Relaxed point defects in NdAsO4 (P21/c)

Each is one defect in a periodic cell, named by the atoms that it adds and removes. Nearby atoms may have rearranged, and its site needn't be the most stable one. Unless it was free, the lattice is the bulk crystal's, which may come from another functional.

Bi in place of one As atom (As11BiNd12O48, charge +2, atomic moments summing to 1.7 μB), loosely relaxed in HSE06:
72
Lattice="-6.6911 7.1266 0.0119 -1.789 -7.1266 -6.6937 -4.9021 -7.1266 6.7056" pbc="T T T"
O -8.334 -1.146 -5.939
As -7.424 -2.446 -5.335
Nd -4.213 -2.573 -5.222
O -4.232 -7.185 -4.992
Nd -2.046 -6.169 -4.859
As -5.397 -6.006 -4.669
O -4.535 -4.694 -4.068
O -6.349 -2.121 -4.085
O -6.582 0.621 -3.631
O -6.532 -6.393 -3.473
O -8.742 -0.837 -3.204
O -2.161 -5.066 -2.659
O -4.003 -2.519 -2.678
O -4.172 -9.527 -2.455
O -8.876 -5.078 -2.458
As -3.112 -1.183 -2.147
Nd -6.523 -8.252 -2.018
As -9.878 -1.101 -1.979
Nd -6.619 -1.079 -1.91
O -4.299 -0.005 -1.89
O -4.327 -6.996 -1.801
O -6.774 3.664 -1.831
O -6.68 -10.71 -1.745
Nd -11.079 -4.619 -1.516
Nd -4.434 -4.624 -1.493
O -6.678 -3.514 -1.545
Nd -4.386 2.445 -1.432
As -7.849 2.401 -1.338
As -7.848 -4.684 -1.172
O -2.074 -1.439 -0.849
O -6.813 1.196 -0.793
O -8.834 -1.371 -0.689
O -8.608 -8.584 -0.639
O -6.934 -5.986 -0.566
O -2.285 -4.295 -0.188
O -9.017 -4.147 -0.054
O -4.453 -2.822 0.093
O -4.537 4.296 0.13
O -5.498 -8.816 0.205
O -4.682 -9.836 0.28
O -11.404 -5.486 0.735
O -4.596 -5.68 0.809
O -6.56 -1.16 0.757
O -4.664 1.453 0.758
As -5.57 -2.429 1.294
O -7.077 -10.881 1.424
Nd -2.338 -2.465 1.378
Nd -8.796 -2.28 1.567
O -6.815 3.513 1.639
O -9.006 -6.901 1.73
O -6.7 -3.628 1.699
O -8.966 0.102 1.748
Nd -6.671 -6.02 1.948
As -10.336 -5.911 1.98
Nd -6.8 1.115 1.994
As -3.499 -5.914 2.067
Bi -12.019 -3.19 2.52
O -4.481 -2.036 2.515
O -9.304 2.55 2.619
O -9.892 -4.397 2.684
O -10.783 -1.615 2.754
O -6.844 -8.086 3.293
O -4.586 -6.201 3.349
O -6.903 -0.777 3.525
O -7.124 -5.208 4.11
O -8.683 -2.602 4.218
As -7.937 -1.209 4.802
Nd -11.384 -0.89 4.964
O -9.128 -0.042 5.114
As -6.07 -4.71 5.35
O -5.214 -6.009 6.024
O -7.25 -4.277 6.488

Bi in place of one As atom (As11BiNd12O48, charge +1, atomic moments summing to 0.9 μB), loosely relaxed in HSE06:
72
Lattice="-6.6911 7.1266 0.0119 -1.789 -7.1266 -6.6937 -4.9021 -7.1266 6.7056" pbc="T T T"
O -8.318 -1.125 -5.837
As -7.382 -2.434 -5.288
O -4.18 -7.163 -4.935
Nd -1.967 -6.064 -4.724
As -5.372 -6.014 -4.587
O -6.267 -2.044 -4.099
O -4.568 -4.679 -3.954
O -6.568 -6.498 -3.48
O -6.463 0.818 -3.465
O -8.6 -0.716 -3.143
O -10.501 -2.522 -2.622
O -8.851 -5.17 -2.545
O -2.17 -5.054 -2.494
O -4.04 -2.466 -2.526
As -9.775 -1.115 -1.981
O -4.278 -7.039 -1.915
As -3.135 -1.2 -1.887
Nd -6.535 -1.051 -1.909
Nd -6.64 -8.194 -1.754
O -4.258 0.037 -1.671
O -6.71 3.671 -1.693
O -6.607 -10.683 -1.555
O -6.611 -3.538 -1.648
Nd -10.996 -4.629 -1.461
Nd -4.353 -4.656 -1.44
Nd -4.417 2.483 -1.444
As -7.775 -4.713 -1.325
As -7.78 2.427 -1.247
O -8.859 -8.601 -0.813
O -6.881 -6.006 -0.686
O -8.667 -1.409 -0.728
O -6.747 1.189 -0.726
O -2.069 -1.517 -0.629
O -4.573 -8.918 -0.435
O -8.905 -4.228 -0.155
O -2.165 -4.366 -0.003
O -4.568 4.356 0.1
O -4.338 -2.867 0.22
O -10.948 -2.717 0.462
O -4.611 -5.712 0.777
O -11.354 -5.478 0.797
O -6.437 -1.199 0.758
O -4.607 1.501 0.816
O -6.761 -8.301 0.919
Nd -9.043 -9.587 1.398
As -5.473 -2.455 1.389
Nd -8.614 -2.424 1.457
Nd -2.297 -2.526 1.57
O -7.125 -10.901 1.696
O -9.095 -7.029 1.723
O -6.631 -3.663 1.661
O -9.003 -0.033 1.687
O -6.738 3.505 1.737
Nd -6.81 -6.145 1.877
Nd -6.756 1.043 1.886
As -3.565 -6.092 2.038
As -10.266 -5.852 2.036
Bi -5.738 -9.543 2.21
O -9.434 -4.498 2.631
O -4.471 -2.085 2.683
O -9.541 2.378 2.788
O -4.681 -6.854 3.078
O -7.018 -0.874 3.386
O -6.847 -7.983 3.631
O -7.032 -5.099 4.092
O -9.196 -2.319 4.062
As -8.135 -1.115 4.628
O -9.213 0.128 5.039
Nd -11.408 -1.006 5.181
As -6.044 -4.694 5.4
O -5.21 -6.022 6.048
O -7.267 -4.227 6.473

Bi in place of one As atom (As11BiNd12O48), loosely relaxed in HSE06:
72
Lattice="-6.6911 7.1266 0.0119 -1.789 -7.1266 -6.6937 -4.9021 -7.1266 6.7056" pbc="T T T"
O -8.342 -1.135 -5.943
As -7.425 -2.437 -5.371
O -4.182 -7.167 -5.003
Nd -1.938 -6.098 -4.784
As -5.372 -6.002 -4.705
O -4.534 -4.69 -4.055
O -6.362 -2.065 -4.121
O -6.524 -6.455 -3.554
O -6.49 0.755 -3.481
O -8.677 -0.735 -3.18
O -3.99 -9.594 -2.635
O -2.186 -5.071 -2.57
O -8.836 -5.023 -2.587
O -4.061 -2.479 -2.647
As -3.125 -1.191 -2.09
As -9.809 -1.163 -1.992
Nd -6.575 -8.166 -1.88
Nd -6.562 -1.051 -1.895
O -4.257 0.031 -1.808
O -4.291 -7.115 -1.696
O -6.605 -3.465 -1.649
O -6.651 3.587 -1.631
O -6.606 -10.657 -1.549
Nd -4.35 2.489 -1.507
As -7.743 -4.676 -1.353
Nd -4.374 -4.65 -1.446
Nd -10.981 -4.597 -1.429
As -7.81 2.405 -1.3
O -6.756 -5.944 -0.83
O -8.704 -1.513 -0.766
O -2.081 -1.503 -0.807
O -8.739 -8.596 -0.719
O -6.918 1.091 -0.713
O -8.84 -4.369 -0.101
O -2.257 -4.309 -0.126
O -10.925 -2.803 0.129
O -4.422 -2.807 0.133
O -4.511 4.319 0.111
O -6.531 -8.03 0.618
O -4.63 1.492 0.72
O -11.336 -5.556 0.806
O -4.613 -5.591 0.79
O -6.478 -1.125 0.75
As -5.553 -2.42 1.329
Nd -9.146 -9.641 1.449
Bi -5.602 -9.523 1.508
Nd -8.91 -2.482 1.46
Nd -2.341 -2.507 1.458
O -7.057 -10.853 1.644
O -6.714 -3.606 1.633
O -6.789 3.502 1.635
O -9.112 -7.17 1.709
O -9.058 -0.002 1.701
Nd -6.827 -6.017 1.868
Nd -6.812 1.056 1.883
As -10.251 -5.97 2.037
As -3.558 -5.981 2.047
O -9.314 -4.691 2.629
O -4.499 -2.096 2.6
O -9.381 2.455 2.689
O -10.876 -2.052 2.832
O -4.719 -6.442 3.193
O -6.857 -8.016 3.395
O -6.887 -0.703 3.52
O -7.014 -5.126 4.11
O -8.746 -2.551 4.097
As -8.007 -1.167 4.701
Nd -11.466 -1.031 4.916
O -9.209 -0.013 5.01
As -6.01 -4.708 5.399
O -5.152 -6.022 6.032
O -7.227 -4.28 6.5

Bi in place of one As atom (As11BiNd12O48, charge -1, atomic moments summing to 0.9 μB), loosely relaxed in HSE06:
72
Lattice="-6.6911 7.1266 0.0119 -1.789 -7.1266 -6.6937 -4.9021 -7.1266 6.7056" pbc="T T T"
O -8.337 -1.159 -5.957
As -7.402 -2.443 -5.368
O -4.179 -7.14 -4.955
Nd -1.932 -6.148 -4.841
As -5.386 -5.994 -4.646
O -6.335 -2.054 -4.128
O -4.629 -4.642 -3.994
O -6.523 -6.482 -3.496
O -6.513 0.719 -3.514
O -8.679 -0.773 -3.184
O -3.995 -9.596 -2.622
O -2.19 -5.092 -2.612
O -4.007 -2.473 -2.637
O -8.819 -5.049 -2.55
As -9.814 -1.162 -1.987
As -3.121 -1.163 -2.045
Nd -6.565 -1.058 -1.907
Nd -6.565 -8.217 -1.78
O -4.299 0.019 -1.775
O -6.687 3.636 -1.762
O -4.294 -7.114 -1.698
O -6.656 -10.694 -1.634
O -6.607 -3.485 -1.626
Nd -4.365 -4.642 -1.454
Nd -4.396 2.483 -1.522
Nd -10.997 -4.568 -1.418
As -7.808 2.431 -1.36
As -7.738 -4.701 -1.305
O -6.752 -5.969 -0.766
O -8.703 -1.478 -0.757
O -6.862 1.161 -0.756
O -8.762 -8.53 -0.699
O -2.099 -1.468 -0.748
O -2.244 -4.265 -0.188
O -8.845 -4.374 -0.075
O -10.956 -2.828 0.128
O -4.515 4.306 0.099
O -4.422 -2.85 0.162
O -6.584 -8.229 0.723
O -11.333 -5.644 0.75
O -6.465 -1.136 0.743
O -4.553 -5.679 0.782
O -4.631 1.472 0.758
O -7.213 -11.052 1.404
Nd -9.066 -9.641 1.397
Nd -8.944 -2.44 1.45
As -5.561 -2.438 1.352
Nd -2.336 -2.497 1.456
O -6.712 -3.633 1.642
O -6.768 3.501 1.65
Bi -5.58 -9.741 1.682
O -8.961 0.054 1.703
O -9.06 -7.097 1.767
Nd -6.727 -6.138 1.841
Nd -6.782 1.064 1.92
As -10.266 -5.951 2.028
As -3.499 -5.969 2.068
O -9.522 -4.568 2.643
O -4.491 -2.091 2.606
O -9.295 2.489 2.63
O -10.754 -1.626 2.724
O -4.651 -6.237 3.287
O -6.831 -7.951 3.484
O -6.86 -0.732 3.526
O -7.078 -5.185 4.071
O -8.709 -2.583 4.113
As -8.007 -1.173 4.687
Nd -11.449 -0.982 4.873
O -9.205 -0.01 4.969
As -6.064 -4.73 5.347
O -5.234 -6.046 6.018
O -7.303 -4.241 6.399

Bi in place of one As atom (As11BiNd12O48, charge -2), loosely relaxed in HSE06:
72
Lattice="-6.6911 7.1266 0.0119 -1.789 -7.1266 -6.6937 -4.9021 -7.1266 6.7056" pbc="T T T"
O -8.245 -1.103 -5.958
As -7.351 -2.401 -5.34
O -4.216 -7.21 -4.933
Nd -1.997 -6.101 -4.833
As -5.43 -6.088 -4.551
O -6.28 -2.079 -4.085
O -4.594 -4.751 -3.947
O -6.542 0.695 -3.675
O -6.547 -6.55 -3.364
O -8.632 -0.716 -3.132
O -10.453 -2.598 -2.852
O -2.201 -5.073 -2.626
O -3.937 -2.536 -2.62
O -8.844 -5.11 -2.374
As -9.794 -1.282 -2.018
As -3.105 -1.2 -2.011
Nd -6.58 -1.06 -1.94
O -6.868 -10.705 -1.76
O -4.263 -7.205 -1.765
O -4.325 -0.053 -1.756
O -6.724 3.727 -1.804
Nd -11.266 -4.595 -1.715
Nd -6.462 -8.297 -1.552
O -6.584 -3.526 -1.595
Nd -4.484 2.456 -1.46
Nd -4.364 -4.743 -1.402
As -7.792 2.47 -1.416
As -7.768 -4.666 -1.153
O -6.738 1.24 -0.91
O -8.754 -8.551 -0.763
O -8.697 -1.627 -0.789
O -2.087 -1.467 -0.704
O -6.775 -5.952 -0.631
O -4.759 -9.701 -0.52
O -2.197 -4.299 -0.2
O -8.76 -4.209 0.122
O -4.375 -2.973 0.211
O -4.479 4.281 0.151
O -11.345 -5.342 0.703
O -6.412 -1.231 0.741
O -6.725 -8.303 0.863
O -4.556 -5.868 0.854
O -4.686 1.417 0.868
O -8.751 0.128 1.277
O -7.136 -11 1.421
Nd -8.95 -9.651 1.408
Nd -2.299 -2.568 1.44
As -5.465 -2.478 1.407
Bi -5.403 -9.81 1.479
Nd -8.631 -2.239 1.571
O -9.074 -6.946 1.664
O -6.736 3.552 1.671
O -6.613 -3.639 1.814
Nd -6.702 -6.148 1.903
As -10.285 -5.807 1.953
Nd -6.85 1.149 2.031
As -3.474 -6.347 2.093
O -10.537 -0.967 2.508
O -4.393 -2.083 2.635
O -9.162 2.174 2.601
O -9.62 -4.456 2.719
O -7.17 -0.85 3.339
O -6.808 -7.935 3.542
O -4.585 -6.001 3.474
O -7.256 -5.247 4.109
O -8.976 -2.525 4.218
As -8.092 -1.181 4.717
Nd -11.437 -0.902 4.858
O -9.214 0.024 5.098
As -6.191 -4.767 5.332
O -5.324 -6.046 6.039
O -7.366 -4.268 6.442

Bi in place of one As atom (As11BiNd12O48, charge -3, atomic moments summing to 0.8 μB), loosely relaxed in HSE06:
72
Lattice="-6.6911 7.1266 0.0119 -1.789 -7.1266 -6.6937 -4.9021 -7.1266 6.7056" pbc="T T T"
O -8.214 -1.069 -5.955
As -7.359 -2.401 -5.367
O -4.304 -7.285 -4.95
Nd -2.116 -6.142 -4.748
As -5.473 -6.126 -4.537
O -6.264 -2.1 -4.125
O -4.613 -4.845 -3.866
O -6.565 0.712 -3.649
O -6.642 -6.689 -3.458
O -8.726 -0.797 -3.117
O -10.538 -2.593 -2.783
O -8.733 -5.147 -2.578
O -2.19 -5.142 -2.526
O -4.025 -2.516 -2.534
As -3.115 -1.207 -1.976
Nd -6.544 -1.077 -2.015
O -4.228 -7.086 -1.861
As -9.832 -1.317 -1.831
O -6.717 3.722 -1.834
Nd -11.007 -4.652 -1.665
O -4.304 -0.025 -1.732
Nd -6.325 -8.251 -1.565
O -6.539 -3.576 -1.623
Nd -4.371 2.462 -1.45
Nd -4.31 -4.736 -1.361
As -7.76 2.479 -1.371
As -7.748 -4.708 -1.283
O -8.677 -8.556 -0.974
O -6.245 -10.585 -0.897
O -8.43 -1.582 -0.849
O -6.715 1.255 -0.828
O -2.087 -1.503 -0.684
O -6.832 -5.985 -0.641
O -10.786 -2.015 -0.379
O -2.166 -4.271 -0.152
O -8.957 -4.243 -0.192
O -4.475 4.298 0.127
O -4.379 -2.991 0.335
O -11.393 -5.376 0.696
O -6.317 -1.155 0.746
O -6.751 -8.323 0.812
O -4.653 -5.83 0.895
O -4.642 1.494 0.86
O -8.909 0.156 1.127
Bi -5.5 -9.921 1.285
Nd -8.941 -9.608 1.336
As -5.559 -2.499 1.45
Nd -8.828 -2.19 1.373
Nd -2.34 -2.601 1.537
O -9.133 -6.989 1.614
O -6.8 -3.631 1.644
O -6.757 3.563 1.629
O -7.223 -10.981 1.769
Nd -6.896 1.086 1.837
As -10.325 -5.834 1.94
Nd -6.763 -6.133 1.962
As -3.548 -6.357 2.098
O -10.607 -0.957 2.545
O -9.589 -4.482 2.614
O -9.169 2.105 2.632
O -4.593 -2.303 2.819
O -7.387 -0.857 3.117
O -6.853 -7.976 3.532
O -4.651 -5.974 3.486
O -7.277 -5.278 4.135
O -9.036 -2.547 4.215
As -8.112 -1.203 4.594
Nd -11.477 -0.852 4.887
O -9.187 0.022 5.08
As -6.022 -4.655 5.272
O -5.393 -6.056 6.081
O -7.245 -4.163 6.408

Bi in place of one As atom (As11BiNd12O48, charge -4), loosely relaxed in HSE06:
72
Lattice="-6.6911 7.1266 0.0119 -1.789 -7.1266 -6.6937 -4.9021 -7.1266 6.7056" pbc="T T T"
O -8.224 -1.058 -5.961
As -7.365 -2.397 -5.396
O -4.32 -7.281 -4.97
Nd -2.126 -6.122 -4.788
As -5.473 -6.115 -4.533
O -6.252 -2.123 -4.164
O -4.588 -4.824 -3.915
O -6.575 0.693 -3.639
O -6.635 -6.65 -3.433
O -8.739 -0.794 -3.138
O -10.553 -2.573 -2.668
O -8.785 -5.154 -2.565
O -2.185 -5.128 -2.529
O -4.058 -2.545 -2.479
Nd -6.523 -1.116 -2.063
O -4.227 -7.023 -1.977
As -3.136 -1.23 -1.949
As -9.812 -1.256 -1.792
O -6.722 3.742 -1.835
Nd -11.104 -4.717 -1.668
O -4.354 -0.085 -1.675
O -6.561 -3.615 -1.638
Nd -6.257 -8.246 -1.502
Nd -4.4 2.411 -1.457
Nd -4.308 -4.734 -1.367
As -7.762 2.5 -1.369
As -7.804 -4.705 -1.27
O -8.658 -8.575 -0.973
O -8.356 -1.587 -0.885
O -6.72 1.274 -0.823
O -5.905 -10.423 -0.745
O -2.101 -1.495 -0.656
O -6.922 -5.987 -0.596
O -9.014 -4.194 -0.198
O -2.17 -4.237 -0.153
O -10.662 -1.657 -0.241
O -4.514 4.3 0.076
O -4.37 -3.011 0.377
O -11.411 -5.442 0.697
O -4.654 -5.866 0.834
O -6.313 -1.169 0.784
O -6.736 -8.318 0.852
O -4.67 1.495 0.877
O -8.868 0.218 1.093
Bi -5.442 -9.925 1.263
Nd -8.916 -9.668 1.261
Nd -8.788 -2.133 1.349
As -5.548 -2.509 1.488
O -9.153 -7.034 1.62
Nd -2.344 -2.594 1.597
O -6.765 3.579 1.644
O -7.179 -10.98 1.746
O -6.783 -3.645 1.686
As -10.336 -5.868 1.94
Nd -6.882 1.105 1.857
Nd -6.793 -6.173 1.962
As -3.549 -6.36 2.053
O -9.602 -4.511 2.594
O -10.485 -0.935 2.588
O -9.223 2.129 2.627
O -4.564 -2.278 2.841
O -7.392 -0.816 3.128
O -4.718 -6.001 3.395
O -6.887 -8.049 3.535
O -7.395 -5.464 4.138
O -8.918 -2.638 4.167
As -8.099 -1.245 4.591
Nd -11.523 -0.811 4.892
As -6.126 -4.635 5.101
O -9.207 -0.059 5.105
O -5.373 -6.006 5.992
O -7.307 -4.248 6.392
